Relaxed structures: La3GaO

In La3GaO, one O atom in 7 was replaced by N or S. All runs used one cell of 35 atoms, in which the atoms and the lattice relaxed.

La3GaO (R-3m), relaxed in r2SCAN:
{"group": "R-3m", "cell": {"a": 7.081, "c": 8.677}, "sites": [["Ga", "3a", 0, 0, 0], ["La", "9e", 0, 0.5, 0], ["O", "3b", 0, 0, 0.5]]}

La3GaO (R-3m), relaxed in PBEsol:
{"group": "R-3m", "cell": {"a": 6.985, "c": 8.553}, "sites": [["Ga", "3a", 0, 0, 0], ["La", "9e", 0, 0.5, 0], ["O", "3b", 0, 0, 0.5]]}

La3GaO (started in R-3m), relaxed in HSE06:
{"group": "Pm-3m", "cell": {"a": 5.004}, "sites": [["Ga", "1a", 0, 0, 0], ["La", "3c", 0, 0.5, 0.5], ["O", "1b", 0.5, 0.5, 0.5]]}

La3GaO (started in R-3m), relaxed in HSE12:
{"group": "Pm-3m", "cell": {"a": 5.004}, "sites": [["Ga", "1a", 0, 0, 0], ["La", "3c", 0, 0.5, 0.5], ["O", "1b", 0.5, 0.5, 0.5]]}

N substituting for O in La3GaO (R-3m), 1 in 7, relaxed in r2SCAN:
{"group": "R-3", "cell": {"a": 18.764, "c": 8.694}, "sites": [["Ga", "3a", 0, 0, 0], ["Ga", "18f", 0.0478, 0.2388, 0.6671], ["La", "9e", 0, 0.5, 0], ["La", "18f", 0.0237, 0.1182, 0.3344], ["La", "18f", 0.0241, 0.6194, 0.3345], ["La", "18f", 0.0714, 0.8568, 0.0002], ["N", "3b", 0, 0, 0.5], ["O", "18f", 0.0482, 0.2391, 0.1648]]}

N substituting for O in La3GaO (R-3m), 1 in 7, relaxed in PBEsol:
{"group": "R-3", "cell": {"a": 18.511, "c": 8.568}, "sites": [["Ga", "3a", 0, 0, 0], ["Ga", "18f", 0.0477, 0.2388, 0.667], ["La", "9e", 0, 0.5, 0], ["La", "18f", 0.0237, 0.1183, 0.3342], ["La", "18f", 0.0242, 0.6195, 0.3346], ["La", "18f", 0.0713, 0.8568, 0.0001], ["N", "3b", 0, 0, 0.5], ["O", "18f", 0.0483, 0.2391, 0.1647]]}

N substituting for O in La3GaO (R-3m), 1 in 7, relaxed in HSE06:
{"group": "R-3", "cell": {"a": 18.745, "c": 8.689}, "sites": [["Ga", "3a", 0, 0, 0], ["Ga", "18f", 0.0478, 0.2388, 0.6671], ["La", "9e", 0, 0.5, 0], ["La", "18f", 0.0237, 0.118, 0.3345], ["La", "18f", 0.0241, 0.6194, 0.3345], ["La", "18f", 0.0714, 0.8569, 0.0002], ["N", "3b", 0, 0, 0.5], ["O", "18f", 0.0481, 0.239, 0.1649]]}

S substituting for O in La3GaO (R-3m), 1 in 7, relaxed in r2SCAN:
{"group": "R-3", "cell": {"a": 18.967, "c": 8.787}, "sites": [["Ga", "3a", 0, 0, 0], ["Ga", "18f", 0.0478, 0.2395, 0.6673], ["La", "9e", 0, 0.5, 0], ["La", "18f", 0.0242, 0.6203, 0.3377], ["La", "18f", 0.0253, 0.1266, 0.3225], ["La", "18f", 0.0718, 0.8554, 0.0005], ["O", "18f", 0.0497, 0.2431, 0.1578], ["S", "3b", 0, 0, 0.5]]}

S substituting for O in La3GaO (R-3m), 1 in 7, relaxed in PBEsol:
{"group": "R-3", "cell": {"a": 18.706, "c": 8.662}, "sites": [["Ga", "3a", 0, 0, 0], ["Ga", "18f", 0.0477, 0.2392, 0.667], ["La", "9e", 0, 0.5, 0], ["La", "18f", 0.0242, 0.6205, 0.3382], ["La", "18f", 0.0251, 0.1266, 0.322], ["La", "18f", 0.0718, 0.8552, 0.0006], ["O", "18f", 0.0499, 0.2433, 0.1575], ["S", "3b", 0, 0, 0.5]]}

S substituting for O in La3GaO (R-3m), 1 in 7, relaxed in HSE06:
{"group": "R-3", "cell": {"a": 18.948, "c": 8.777}, "sites": [["Ga", "3a", 0, 0, 0], ["Ga", "18f", 0.0478, 0.2394, 0.6672], ["La", "9e", 0, 0.5, 0], ["La", "18f", 0.024, 0.6201, 0.3372], ["La", "18f", 0.0253, 0.1262, 0.3233], ["La", "18f", 0.072, 0.8556, 0.0005], ["O", "18f", 0.0493, 0.2428, 0.1584], ["S", "3b", 0, 0, 0.5]]}

S substituting for O in La3GaO (R-3m), 1 in 7, relaxed in HSE12:
{"group": "R-3", "cell": {"a": 18.946, "c": 8.778}, "sites": [["Ga", "3a", 0, 0, 0], ["Ga", "18f", 0.0478, 0.2393, 0.6671], ["La", "9e", 0, 0.5, 0], ["La", "18f", 0.0241, 0.6201, 0.3371], ["La", "18f", 0.0252, 0.1261, 0.3235], ["La", "18f", 0.072, 0.8557, 0.0005], ["O", "18f", 0.0492, 0.2427, 0.1584], ["S", "3b", 0, 0, 0.5]]}
